Relaxed surfaces of ZnInPS (R3m)

Miller indices refer to the conventional cell with roughly a = 4.1 Å, c = 19.7 Å. A slab's termination, or an adsorbate's site, needn't be the most stable one. Unless it was free, the lattice is the bulk crystal's, which may come from another functional.

A (11-20) slab (7 In, 7 P, 7 S and 7 Zn atoms), relaxed in r2SCAN:
28
Lattice="6.9174 0 0 -2.3509 6.5772 0 0 0 26.4379" pbc="T T F"
P 2.27 0.652 6.784
S 4.567 4.182 7.368
In 2.398 2.992 7.523
Zn -2.051 6.471 7.75
In 3.37 0.042 8.998
P 0.943 4.121 9.167
S 5.765 0.901 9.299
Zn 5.664 3.33 9.258
P 2.208 0.808 11.133
In 2.184 3.311 11.206
Zn -0.011 0.046 11.271
S 4.578 4.181 11.263
In 3.379 0.043 13.219
S 5.786 0.897 13.219
Zn 5.684 3.34 13.219
P 0.967 4.122 13.219
Zn -0.011 0.046 15.166
In 2.184 3.311 15.232
S 4.578 4.181 15.175
P 2.208 0.808 15.305
S 5.765 0.901 17.139
Zn 5.664 3.33 17.18
P 0.943 4.121 17.271
In 3.37 0.042 17.44
Zn -2.051 6.471 18.688
In 2.398 2.992 18.915
S 4.567 4.182 19.07
P 2.27 0.652 19.654

A (01-18) slab (7 In, 7 P, 7 S and 7 Zn atoms), relaxed in r2SCAN with the first 12 atoms held:
28
Lattice="4.0326 0 0 0 11.3649 0 0 0 26.4832" pbc="T T F"
P 0 6.98 11.173
In 2.016 8.436 11.223
S 0 1.391 11.307
Zn 2.016 2.779 11.26
P 2.016 4.119 13.175
In 0 5.574 13.225
S 2.016 9.894 13.308
Zn 0 11.282 13.261
P 0 1.257 15.177
In 2.016 2.712 15.226
S 0 7.033 15.31
Zn 2.016 8.42 15.263
P 0 1.342 6.901
S 0 6.855 7.288
In 2.016 2.564 7.6
Zn 2.016 7.934 7.753
P 2.016 9.837 9.11
In 0 11.331 9.093
Zn 0 5.646 9.26
S 2.016 4.273 9.381
S 2.016 4.304 17.19
P 2.016 9.702 17.261
In 0 11.185 17.263
Zn 0 5.671 17.374
Zn 2.016 2.539 18.662
In 2.016 7.829 18.946
S 0 1.531 19.173
P 0 6.535 19.545

A (11-23) slab (7 In, 7 P, 7 S and 7 Zn atoms), relaxed in r2SCAN with the first 10 atoms held:
28
Lattice="6.9174 0 0 1.1755 6.8851 0 0 0 27.5644" pbc="T T F"
S 4.637 5.113 11.775
Zn 4.566 0.401 11.999
P 6.767 0.026 12.69
In 1.065 2.18 12.948
S 3.461 1.771 13.701
Zn 4.566 3.944 13.925
P 6.767 3.569 14.616
In 1.065 5.723 14.875
S 3.461 5.314 15.627
Zn 3.39 0.602 15.851
In 3.22 4.502 7.792
S 5.711 4.852 8.04
P 2.179 6.713 8.574
Zn 6.774 6.752 8.729
In 2.239 2.026 8.932
S 4.586 1.573 9.904
Zn 5.77 3.757 10.141
P 1.075 3.368 10.714
In 2.269 5.601 10.982
P 5.557 0.122 16.573
In 6.635 2.409 16.873
S 2.248 2.143 17.271
Zn 3.509 4.179 17.824
P 5.491 3.44 18.862
In 7.209 6.538 19.046
Zn 2.873 0.817 19.113
S 2.663 5.834 19.345
P 4.82 1.662 20.119
